Relaxed surfaces of Bi2Zr5O13 (P21/c)

Miller indices refer to the conventional cell with roughly a = 5.2 Å, b = 38.5 Å, c = 5.3 Å, beta = 98.3°. A slab's termination, or an adsorbate's site, needn't be the most stable one. Unless it was free, the lattice is the bulk crystal's, which may come from another functional.

A (141) slab (32 Bi, 208 O and 80 Zr atoms), relaxed in r2SCAN with the first 149 atoms held:
320
Lattice="7.936 0 0 -0.4909 40.8924 0 0 0 29.5617" pbc="T T F"
O 5.04 10.876 11.829
O 2.738 15.605 11.901
O 1.732 27.151 11.88
Bi 1.394 31.942 11.915
O 4.789 7.574 12.032
O 2.744 12.51 11.969
O 3.866 1.109 12.144
O 5.388 36.592 12.061
Zr 5.702 2.274 12.232
Zr 4.04 17.184 12.211
Zr 7.502 17.64 12.244
Bi 5.772 32.439 12.19
O 1.816 6.569 12.252
O 6.584 26.634 12.273
O 0.678 22.004 12.366
O 6.75 23.792 12.38
O -0.313 33.725 12.401
O 5.628 39.133 12.42
Zr 2.241 2.648 12.496
O 0.878 19.174 12.546
Bi -0.118 28.281 12.53
O 4.074 3.809 12.568
Bi 3.439 28.84 12.631
O 7.707 13.149 12.775
O 2.478 38.557 12.8
Zr 1.567 14.196 12.857
O 5.666 18.599 12.912
O 7.085 8.929 12.956
Zr 6.125 14.567 13.029
O 3.588 23.994 13.035
O 4.538 33.877 13.032
O 2.662 35.673 12.961
Zr 3.807 40.105 13.077
Zr 7.238 40.529 13.138
O 6.998 5.864 13.183
O 0.012 15.747 13.18
Zr 5.411 25.174 13.186
O 0.938 4.068 13.254
O 5.87 21.142 13.303
O 4.45 30.812 13.259
O 1.121 1.184 13.415
Zr 2.032 25.545 13.359
O 3.829 26.592 13.44
Bi 0.161 10.901 13.584
O 7.462 35.932 13.647
Bi 3.718 11.46 13.685
O 2.722 20.567 13.669
Zr 1.359 37.093 13.72
O 5.908 0.608 13.795
O 3.913 6.016 13.814
O 4.785 15.949 13.835
O 2.921 17.737 13.849
O 4.952 13.107 13.942
Bi 5.763 7.302 14.025
Zr 4.034 22.101 13.971
Zr 7.495 22.557 14.004
O 1.783 33.172 13.963
Zr 5.833 37.467 13.983
O -0.266 38.632 14.071
O 6.148 3.149 14.155
O 0.856 27.231 14.246
O 6.747 32.168 14.183
Bi 2.206 7.799 14.3
O 1.868 12.59 14.335
O 0.862 24.136 14.314
O 6.496 28.865 14.387
O 2.986 2.578 14.534
O 7.708 17.943 14.507
Zr 1.592 19.112 14.613
Zr -0.013 34.035 14.562
O 5.662 23.502 14.682
Zr 3.365 34.431 14.663
O 4.522 38.846 14.718
O 2.678 40.636 14.729
Zr 4.325 4.159 14.784
O 2.029 15.088 14.765
Zr 6.098 19.478 14.834
Zr 7.704 4.555 14.885
O -0.018 20.647 14.939
O 4.705 36.012 14.912
O 1.195 9.725 15.06
O 6.829 14.453 15.133
O 5.823 26 15.112
Bi 5.485 30.791 15.147
O 6.835 11.359 15.201
O 0.944 6.422 15.264
O 1.543 35.441 15.292
Zr 0.195 16.033 15.443
Bi 1.927 31.288 15.422
O -0.47 40.85 15.376
Zr 1.857 1.123 15.464
O 5.907 5.418 15.483
Zr 3.657 16.489 15.476
O 2.738 25.483 15.505
O 4.769 20.853 15.598
O 2.905 22.641 15.612
O 3.777 32.573 15.633
Zr 6.331 1.497 15.727
O 1.782 37.981 15.652
O 0.229 2.658 15.8
O 4.969 18.022 15.778
Bi 3.973 27.13 15.761
Bi 7.53 27.689 15.863
O 3.862 11.998 16.006
O 6.569 37.405 16.032
Zr 5.658 13.045 16.088
O 1.82 17.447 16.144
O 3.24 7.777 16.188
O 6.752 34.522 16.193
Zr 2.28 13.416 16.261
O -0.257 22.842 16.267
O 0.693 32.726 16.264
Zr -0.038 38.953 16.309
O 3.152 4.712 16.414
O 4.102 14.596 16.412
Zr 1.566 24.023 16.418
Zr 3.392 39.378 16.369
O 5.029 2.917 16.486
O 2.025 19.991 16.535
O 0.605 29.661 16.491
O 5.212 0.033 16.647
Zr 6.123 24.394 16.59
O -0.016 25.441 16.672
Bi 4.251 9.75 16.816
Bi 7.809 10.309 16.917
O 6.812 19.416 16.901
O 3.616 34.781 16.879
O 0.068 4.865 17.046
Zr 5.45 35.942 16.951
O 1.572 40.35 17.027
O 0.94 14.798 17.067
O 7.012 16.586 17.08
O 1.107 11.956 17.174
Zr 0.188 20.949 17.203
Zr 3.65 21.406 17.236
O 5.874 32.021 17.195
Zr 1.988 36.316 17.214
Bi 1.918 6.151 17.257
O 3.825 37.481 17.303
O 2.302 1.998 17.386
O 2.901 31.016 17.415
Bi 6.297 6.648 17.532
O 4.952 22.985 17.546
O 4.947 26.08 17.477
O 5.959 11.438 17.566
O 2.651 27.714 17.618
O 3.863 16.792 17.739
O 7.076 1.427 17.766
Zr 4.078 32.883 17.794
O 1.54 35.844 7.231
O 6.451 34.946 7.591
Zr -0.117 36.295 8.245
O 4.453 38.003 8.308
O 1.853 17.239 8.425
Zr 2.994 36.756 8.402
O 2.992 2.227 8.463
O 5.464 27.757 8.546
O 6.449 16.945 8.555
Bi 7.05 29.229 8.581
Bi 5.358 33.593 8.647
O 6.873 14.099 8.785
O 7.774 2.084 8.874
O 2.167 27.767 8.946
Bi 1.631 33.388 8.98
O 3.648 34.873 9.007
O 1.288 37.739 8.95
O 3.756 14.599 9.067
Zr 0.033 18.057 9.14
Zr 1.476 3.236 9.222
O 0.024 4.732 9.197
O 4.697 20.043 9.214
Zr 3.283 18.754 9.302
O 2.694 24.949 9.314
Bi 3.639 29.253 9.253
O 5.736 30.553 9.349
O 1.505 40.419 9.316
O 6.223 39.845 9.42
Zr 6.194 3.75 9.462
Zr 5.564 15.406 9.562
O 1.53 19.637 9.686
O 0.503 35.007 9.714
Zr 2.242 15.65 9.809
O 7.483 25.219 9.753
O 6.649 36.941 9.822
Zr 0.132 0.28 9.889
Zr 3.486 0.86 9.933
O 2.997 6.956 9.926
O 4.849 5.031 9.99
O 2.949 10.039 10.018
Zr 1.402 26.272 9.972
O 0.422 32.04 10
O 5.16 2.095 10.121
O 3.901 16.962 10.072
O 1.718 22.388 10.156
Zr 5.912 26.552 10.196
O 7.576 27.927 10.19
Bi 3.917 11.877 10.324
Bi 7.453 12.813 10.297
O 6.519 21.861 10.347
Zr 5.222 38.37 10.251
O 3.327 37.04 10.473
Bi 1.772 8.388 10.633
O 1.089 14.137 10.631
O 0.596 16.887 10.622
O 6.882 18.928 10.626
O 5.674 34.327 10.587
O 1.756 1.737 10.678
O 7.528 7.137 10.662
Zr 1.743 38.694 10.737
Zr -0.099 23.231 10.756
Zr 3.191 23.701 10.824
O 3.591 39.794 10.762
O 2.055 4.272 10.913
O 4.535 28.215 10.948
O 2.665 33.384 10.901
O 4.798 25.124 11.02
Bi 6.116 8.855 11.053
O 5.706 13.75 11.107
O 2.579 30.136 11.097
Zr 5.472 20.362 11.159
O 6.868 3.721 11.345
O 3.55 19.117 11.341
Zr 3.828 35.235 11.401
Zr 0.235 5.449 11.518
Zr 3.666 5.749 11.498
O 5.894 16.234 11.533
Zr 7.234 35.655 11.49
O 0.336 39.893 11.504
O 7.079 0.921 11.565
Zr 1.966 20.662 11.557
O 3.827 21.795 11.625
O 1.524 24.653 11.563
O 0.68 37.096 11.687
Zr 5.684 17.917 17.752
O 6.17 13.977 17.93
O 1.833 22.351 17.908
Zr 7.47 33.134 17.944
O 0.624 37.674 17.882
O 6.846 39.558 17.937
Zr 0.46 2.93 17.961
Zr 2.291 18.393 17.993
Zr 3.86 3.357 18.051
O 4.124 19.455 18.125
O 0.813 34.88 18.088
O 5.133 8.455 18.339
O 2.011 24.838 18.333
O 2.957 13.34 18.426
Bi 1.573 29.75 18.404
O 5.022 5.212 18.545
O 3.125 10.296 18.493
O 5.646 34.326 18.509
Zr 7.712 15.241 18.727
O 3.607 39.683 18.687
Zr 5.463 40.777 18.716
O 0.885 19.689 18.763
O 7.133 21.626 18.834
O 6.641 24.397 18.8
O 0.164 31.445 18.779
O 5.939 36.853 18.763
O 2.015 4.276 18.857
Zr 4.265 14.891 18.896
O 1.151 16.87 18.894
Bi 5.856 30.192 18.869
O 4.38 1.546 18.964
Bi 3.757 26.693 19.122
Zr 2.474 0.22 19.197
Bi 0.248 25.732 19.179
O 0.119 10.579 19.25
Zr 1.796 11.939 19.252
O 2.541 36.483 19.32
O 5.92 16.333 19.352
O 3.845 21.558 19.415
O 2.841 33.558 19.352
O 7.257 6.563 19.46
Zr 6.311 12.296 19.459
O 4.662 28.57 19.482
O 4.661 31.665 19.489
Zr 4.21 37.723 19.516
O 1.071 1.673 19.644
O 0.252 13.274 19.618
O 6.205 18.88 19.606
Zr 5.528 22.825 19.622
Zr -0.375 38.302 19.56
O 7.168 3.569 19.711
Zr 2.225 23.179 19.879
Zr 1.534 34.805 19.962
O 0.964 39.649 20.023
O 1.974 7.903 20.093
O 5.696 39.058 20.137
Bi 4.073 9.283 20.194
O 5.166 13.666 20.228
O 2.826 18.533 20.15
O -0.258 33.842 20.22
Zr 6.231 35.346 20.213
Zr 4.485 19.741 20.333
O 4.042 3.708 20.42
O 3.16 15.61 20.423
Zr -0.072 20.43 20.416
O 4.025 23.957 20.36
O 6.418 0.851 20.497
Bi 6.056 5.19 20.467
O 5.477 10.808 20.466
O -0.083 36.502 20.569
O 0.886 24.459 20.671
Bi 2.345 5.032 20.79
Bi 0.64 9.232 20.829
Zr 1.763 16.917 20.787
O 2.22 10.711 20.899
O 0.017 15.846 20.947
O 1.362 21.641 20.909
Zr 4.707 1.834 21.034
Zr 6.5 17.409 21.047
O 5.921 21.215 21.004
O 4.708 36.347 20.976
O 3.253 0.581 21.134
Zr 7.813 2.31 21.2
O 0.207 18.524 21.403
O 1.197 3.71 21.838
O 5.002 18.389 21.835
O 6.149 2.76 22.207

A (10-1) slab (24 Bi, 156 O and 60 Zr atoms), relaxed in r2SCAN with the first 94 atoms held:
240
Lattice="6.8658 0 0 0 38.5211 0 0 0 26.7724" pbc="T T F"
O 6.723 10.358 11.204
O 1.17 1.761 11.325
O 1.095 13.169 11.336
O 1.176 18.416 11.323
O 1.175 23.684 11.339
O 0.073 26.576 11.306
O 1.184 35.071 11.341
O 0.045 4.423 11.468
O 1.147 7.316 11.501
O 0.035 15.811 11.465
O 0.05 21.022 11.482
O 0.124 32.43 11.47
O 0.044 37.676 11.484
O 1.363 29.619 11.603
Zr 4.866 5.022 12.099
Zr 4.932 16.429 12.14
Zr 4.94 21.651 12.148
Zr 4.924 33.091 12.103
Zr 4.918 38.311 12.128
Bi 4.902 10.971 12.174
Bi 4.936 26.989 12.209
O 2.889 3.949 12.279
O 2.89 15.401 12.251
O 2.903 20.607 12.281
O 2.926 25.704 12.281
O 2.983 32.074 12.334
O 2.91 37.257 12.284
O 3.388 1.264 12.506
O 3.316 6.447 12.456
O 3.372 12.817 12.509
O 3.395 17.914 12.509
O 3.408 23.12 12.538
O 3.41 34.572 12.51
Bi 1.362 11.532 12.581
Zr 1.359 16.87 12.642
Zr 1.367 22.092 12.649
Bi 1.396 27.55 12.616
Zr 1.38 0.21 12.662
Zr 1.375 5.43 12.687
Zr 1.432 33.499 12.691
O 4.936 8.902 13.187
O 6.254 0.845 13.305
O 6.174 6.091 13.319
O 6.248 17.499 13.307
O 6.263 22.71 13.324
O 5.151 31.205 13.288
O 6.254 34.098 13.322
O 5.114 3.45 13.448
O 6.225 11.945 13.484
O 5.123 14.837 13.45
O 5.123 20.105 13.467
O 5.203 25.352 13.453
O 5.129 36.76 13.465
O 6.441 28.163 13.585
Zr 3.144 2.831 14.123
Zr 3.079 14.238 14.082
Zr 3.131 19.47 14.11
Zr 3.136 24.69 14.086
Zr 3.152 36.13 14.13
O 1.103 3.86 14.234
Bi 3.115 8.289 14.157
Bi 3.149 30.792 14.191
O 1.101 15.311 14.262
O 1.123 20.524 14.267
O 1.195 25.707 14.317
O 1.139 32.078 14.263
O 1.116 37.175 14.264
O 1.528 12.814 14.438
O 1.608 1.346 14.492
O 1.585 6.443 14.492
O 1.601 17.997 14.488
O 1.622 23.21 14.493
O 1.62 34.661 14.521
Zr 6.437 2.391 14.625
Bi 6.44 7.729 14.564
Zr 6.459 19.051 14.645
Bi 6.475 30.232 14.598
Zr 6.445 35.69 14.632
Zr 6.453 13.831 14.669
Zr 6.51 24.283 14.673
O 3.148 10.358 15.17
O 4.461 1.761 15.29
O 4.387 13.169 15.302
O 4.467 18.416 15.288
O 4.466 23.684 15.305
O 3.364 26.576 15.271
O 4.476 35.071 15.307
O 3.336 4.423 15.433
O 3.326 15.811 15.431
O 3.341 21.022 15.448
O 3.415 32.43 15.436
O 3.335 37.676 15.45
O 4.438 7.316 15.467
O 4.654 29.619 15.568
O 3.302 4.817 7.345
O 3.46 16.348 7.411
O 3.503 21.64 7.425
O 3.439 38.289 7.423
O 3.451 32.969 7.46
Bi 1.929 11.842 7.756
O 5.299 7.086 8.069
O 6.54 25.774 8.235
Bi 1.415 27.177 8.315
O 6.56 31.983 8.346
O 6.572 4.303 8.409
Zr 1.672 5.017 8.398
O 0.954 10.179 8.443
O 6.499 15.427 8.355
Zr 1.66 16.478 8.388
O 6.514 20.67 8.363
Zr 1.686 21.711 8.389
Bi 4.886 27.11 8.437
Zr 1.672 33.052 8.437
O 6.513 37.297 8.379
Zr 1.653 38.385 8.397
O 6.842 1.27 8.51
O 0.175 12.737 8.521
O 0.039 17.877 8.543
Zr 4.793 5.3 8.627
O 0.079 23.117 8.581
O 0.075 34.456 8.578
Zr 4.982 0.076 8.747
O 1.311 7.018 8.73
Zr 4.973 16.73 8.726
Zr 4.993 21.967 8.762
Zr 5.022 33.313 8.751
O 6.519 28.345 8.916
Bi 5.974 11.029 9.187
O 1.859 3.275 9.418
O 3.042 12.143 9.429
O 1.899 31.192 9.394
O 1.884 36.686 9.44
O 1.883 14.812 9.47
O 1.891 20.059 9.46
O 1.92 25.439 9.478
O 3.007 28.218 9.52
O 2.926 0.7 9.649
O 2.921 17.43 9.568
O 2.902 22.66 9.607
Bi 6.548 7.868 9.69
O 2.877 33.986 9.662
O 3.005 5.566 9.875
Zr 6.727 19.413 10.037
Zr 6.773 24.64 10.006
Zr 6.729 2.781 10.062
Zr 6.697 14.26 10.092
Zr 6.736 36.049 10.055
O 4.684 15.288 10.239
O 4.697 20.527 10.245
O 4.75 25.784 10.16
Bi 6.724 30.703 10.178
O 4.755 3.725 10.274
O 4.686 32.032 10.256
O 4.699 37.131 10.253
O 5.188 1.275 10.527
O 5.291 6.389 10.549
Bi 2.987 7.529 10.514
O 5.161 17.998 10.502
O 5.173 23.27 10.503
O 5.165 34.625 10.52
O 5.29 12.78 10.555
Zr 3.176 2.395 10.732
Zr 3.22 13.743 10.69
Bi 3.181 30.132 10.669
Zr 3.151 35.691 10.729
Zr 3.173 19.055 10.755
Zr 3.184 24.332 10.751
Zr 1.327 5.072 16.021
Zr 1.36 16.43 16.044
Zr 1.335 21.656 16.041
Zr 1.338 38.316 16.017
Bi 1.33 10.872 16.103
Zr 1.291 33.003 16.083
O 6.188 20.536 16.245
O 6.085 25.649 16.223
O 6.087 32.041 16.217
O 6.204 4.009 16.27
O 6.211 15.364 16.253
Bi 1.524 26.79 16.258
O 6.216 37.258 16.271
O 6.68 1.266 16.528
O 6.691 12.771 16.517
O 6.677 17.87 16.519
O 6.621 22.985 16.498
O 6.693 34.549 16.533
O 6.626 6.523 16.612
Bi 4.653 11.443 16.595
Zr 4.65 0.152 16.736
Zr 4.641 16.788 16.717
Zr 4.647 22.042 16.71
Zr 4.679 33.52 16.681
Zr 4.603 5.38 16.767
O 1.506 24.827 16.898
O 1.634 14.726 17.111
O 1.585 19.961 17.124
Bi 4.829 27.128 17.082
O 1.609 3.399 17.165
O 1.59 36.691 17.204
O 2.62 0.798 17.312
O 2.59 6.178 17.294
O 1.504 8.958 17.252
O 2.627 17.426 17.333
O 1.469 31.403 17.343
O 2.628 34.073 17.303
O 2.612 11.931 17.378
O 2.652 22.536 17.354
Bi 5.403 30.289 17.585
O 4.858 9.084 17.856
Zr 6.384 2.706 18.011
Zr 6.355 14.053 18.022
Zr 6.395 19.337 18.025
O 3.2 26.278 18.043
Zr 6.404 35.991 18.047
Zr 6.584 24.56 18.145
O 4.432 3.857 18.191
O 4.436 15.195 18.195
O 4.472 37.138 18.229
Bi 6.491 7.849 18.335
Zr 2.839 13.791 18.335
O 4.534 20.531 18.262
O 3.557 29.44 18.329
O 4.335 31.997 18.251
O 4.863 1.41 18.409
Zr 2.825 2.45 18.383
O 4.817 12.723 18.426
O 4.863 18.037 18.393
Zr 2.858 19.124 18.376
O 4.805 23.564 18.364
Zr 2.839 24.278 18.374
O 4.878 34.688 18.418
Zr 2.851 35.739 18.385
O 4.837 6.513 18.538
Bi 3.096 7.916 18.458
O 6.078 26.347 18.704
Bi 2.582 31.102 19.017
O 1.007 2.379 19.347
O 1.06 13.708 19.312
O 1.072 19.029 19.35
O 1.209 24.078 19.428
O 1.051 35.609 19.362

A (12-1) slab (24 Bi, 156 O and 60 Zr atoms), relaxed in r2SCAN with the first 99 atoms held:
240
Lattice="6.8658 0 0 0.2837 39.329 0 0 0 28.3144" pbc="T T F"
Zr 6.794 23.324 11.807
O 5.435 30.384 11.846
O 3.693 33.838 11.763
O 5.159 5.088 11.916
O 3.625 19.974 11.908
Bi 6.689 6.964 11.959
O 2.934 10.68 12.038
O 3.194 36.514 12.083
Zr 5.202 37.578 12.142
Bi 3.149 6.333 12.245
Zr 4.933 15.674 12.206
O 6.97 16.724 12.286
O 4.75 22.611 12.304
O 0.045 2.92 12.43
O 6.537 33.21 12.462
O 1.832 13.52 12.588
O 6.478 19.407 12.606
Bi 3.433 29.797 12.647
Zr 1.649 20.457 12.686
Zr 1.664 37.881 12.75
O 3.672 38.945 12.81
O 3.648 25.45 12.855
Bi 6.758 29.166 12.933
O 1.147 5.746 13.046
O 2.957 16.156 12.985
O 1.423 31.042 12.977
O 2.889 2.292 13.129
O 5.103 11.339 13.148
Zr 6.654 12.806 13.086
O 5.412 35.789 13.139
Zr 4.866 3.379 13.169
Zr 4.941 20.787 13.266
O 6.723 8.786 13.369
O 6.983 21.817 13.365
O 4.676 13.821 13.479
O 6.538 38.374 13.508
Zr 3.162 12.288 13.579
O 6.501 24.399 13.634
O 1.832 18.676 13.667
Zr 3.436 35.038 13.664
Zr 1.375 3.66 13.827
O 3.316 4.703 13.806
Bi 1.645 25.673 13.822
O 4.937 28.37 13.759
O 1.904 33.52 13.751
O 1.399 36.034 14.005
O 1.095 11.513 14.065
O 2.972 21.257 14.052
Zr 6.729 34.505 14.066
O 5.114 1.567 14.174
O 5.175 16.405 14.242
Zr 6.705 17.925 14.169
O 3.699 31.15 14.197
Bi 4.971 26.14 14.334
Bi 4.902 9.191 14.442
O 4.698 18.925 14.535
O 6.174 4.18 14.58
Zr 3.168 17.406 14.608
O 4.759 33.764 14.603
Zr 3.144 0.825 14.71
O 6.901 14.074 14.724
O 1.912 23.818 14.711
O 1.892 38.625 14.771
Zr 1.632 31.671 14.949
O 1.103 1.81 15.026
O 4.936 6.96 15.017
Bi 1.362 9.658 14.954
O 6.557 30.628 14.971
Zr 6.437 0.293 15.112
O 3.372 10.931 15.143
O 1.176 16.654 15.11
Zr 6.711 23.043 15.197
O 5.197 21.51 15.298
O 3.619 36.286 15.268
O 2.89 13.514 15.411
O 3.15 26.545 15.407
Zr 4.932 14.544 15.51
O 4.77 23.992 15.629
Zr 5.007 31.951 15.607
O 6.984 33.039 15.647
O 4.744 38.871 15.637
Zr 3.219 22.525 15.691
O 1.86 29.585 15.73
O 1.585 4.289 15.8
Bi 3.115 6.164 15.844
O 6.916 19.174 15.792
O 6.225 9.881 15.922
O 6.485 35.715 15.967
Zr 1.627 36.778 16.026
Bi 6.44 5.533 16.129
Zr 1.359 14.874 16.09
O 3.395 15.924 16.171
O 1.175 21.811 16.188
O 3.336 2.12 16.314
O 2.963 32.411 16.346
O 5.123 12.72 16.472
O 2.903 18.607 16.49
Bi 6.724 28.998 16.531
Zr 4.94 19.657 16.57
O 3.797 38.51 7.563
O 2.13 31.28 8.034
O 0.224 21.381 8.051
O 6.768 37.114 8.288
O 5.22 13.678 8.517
Zr 2 38.296 8.51
O 3.483 4.43 8.715
O 3.195 20.049 8.825
Bi 0.336 30.49 8.781
O 0.051 0.22 8.907
Zr 5.329 38.493 8.885
Zr 5.301 21.196 9.008
O 1.762 12.139 9.1
O 0.439 26.24 9.062
Bi 3.517 30.211 9.089
O 4.984 31.757 9.057
O 2.223 36.358 9.081
O 6.522 3.042 9.313
Zr 3.413 13.412 9.412
Zr 1.732 21.418 9.405
O 3.643 22.495 9.42
Zr 1.624 4.194 9.553
O 3.6 9.621 9.577
O 5.516 19.28 9.61
Zr 6.808 13.153 9.715
O 1.425 14.569 9.663
O 6.856 5.481 9.773
O 3.257 25.338 9.775
Zr 6.975 35.76 9.794
Zr 5.101 4.348 9.939
O 5.371 34.391 9.871
Bi 5.437 26.503 9.978
O 1.583 29.276 9.965
O 3.139 38.874 9.969
O 4.976 36.853 10.143
O 1.873 2.23 10.191
Bi 1.746 9.995 10.341
Zr 3.375 18.694 10.333
O 0.376 31.924 10.328
Zr 3.501 35.334 10.327
O 1.79 17.333 10.381
O 6.466 21.801 10.436
O 4.522 12.282 10.527
Bi 1.787 26.761 10.516
O 1.551 34.433 10.504
O 1.398 19.783 10.669
O 5.529 24.55 10.738
O 5.172 0.057 10.848
Zr 6.719 1.582 10.754
O 3.637 14.885 10.843
Zr 6.809 18.242 10.85
Zr 5.245 32.471 10.922
O 4.833 17.378 11.031
O 3.254 31.421 10.985
O 4.693 2.554 11.116
O 2.606 4.677 11.143
Bi 4.922 10.324 11.123
Zr 3.466 23.854 11.145
O 1.665 7.71 11.201
O 0.098 11.792 11.215
Zr 3.142 1.105 11.3
O 1.893 22.321 11.346
O 0.361 36.988 11.356
O 6.455 14.369 11.507
Zr 1.647 15.322 11.551
O 6.553 27.263 11.642
O 1.478 24.796 11.67
Zr 1.68 32.71 11.715
O 1.132 0.343 11.839
O 7.013 25.213 16.385
Zr 4.943 37.07 16.728
O 6.97 38.117 16.738
Bi 3.154 28.31 16.817
O 4.449 4.941 16.925
Zr 3.092 11.98 16.921
O 6.22 15.458 16.894
O 6.199 1.498 17.044
Zr 1.319 2.634 17.025
O 4.76 30.261 17.034
O 3.31 8.113 17.115
O 1.529 10.535 17.081
Zr 1.359 19.972 17.221
O 1.759 35.082 17.164
O 3.403 20.959 17.272
O 1.107 13.021 17.411
Zr 6.639 34.188 17.423
O 2.94 37.546 17.409
Zr 6.42 11.459 17.632
O 3.106 23.527 17.603
Bi 5.056 25.008 17.586
O 0.537 30.651 17.624
O 5.189 32.711 17.594
O 6.096 23.164 17.668
O 1.354 27.709 17.691
O 1.593 0.718 17.765
O 6.615 3.917 17.794
O 5.027 17.981 17.78
Zr 4.62 2.817 17.86
Zr 3.073 17.08 17.933
O 6.231 20.438 17.929
Zr 3.202 33.777 17.87
O 4.781 35.163 17.86
O 4.355 10.784 18.025
O 1.604 15.559 18.107
Bi 1.309 25.49 18.207
Bi 1.249 8.526 18.264
O 3.405 13.536 18.309
O 1.238 18.021 18.407
O 2.591 3.319 18.497
Zr 6.497 16.657 18.478
Zr 6.689 39.269 18.516
O 5.174 37.88 18.606
O 1.049 33.23 18.66
O 1.493 6.064 18.776
Bi 4.449 8.825 18.783
Zr 3.118 38.967 18.819
O 4.466 0.99 18.943
Zr 4.691 31.055 18.945
O 6.633 9.988 18.99
O 1.53 20.775 19.114
Zr 2.976 22.216 19.08
O 6.385 25.731 19.127
O 4.352 16.059 19.186
Zr 6.579 22.054 19.192
O 2.98 30.023 19.26
Zr 1.317 31.262 19.265
O 6.236 12.833 19.35
Zr 1.275 13.905 19.355
O 3.348 32.542 19.436
Bi 6.343 5.141 19.642
O 4.862 3.635 19.713
O 2.587 9.09 19.71
Zr 4.566 14.117 19.743
O 1.337 23.235 19.72
O 1.321 38.66 19.744
Bi 2.66 4.801 20.006
O 6.682 15.279 19.953
O 4.751 22.132 20.026
O 6.35 30.958 20.078
O 0.825 4.064 20.729
O 2.785 13.927 20.707
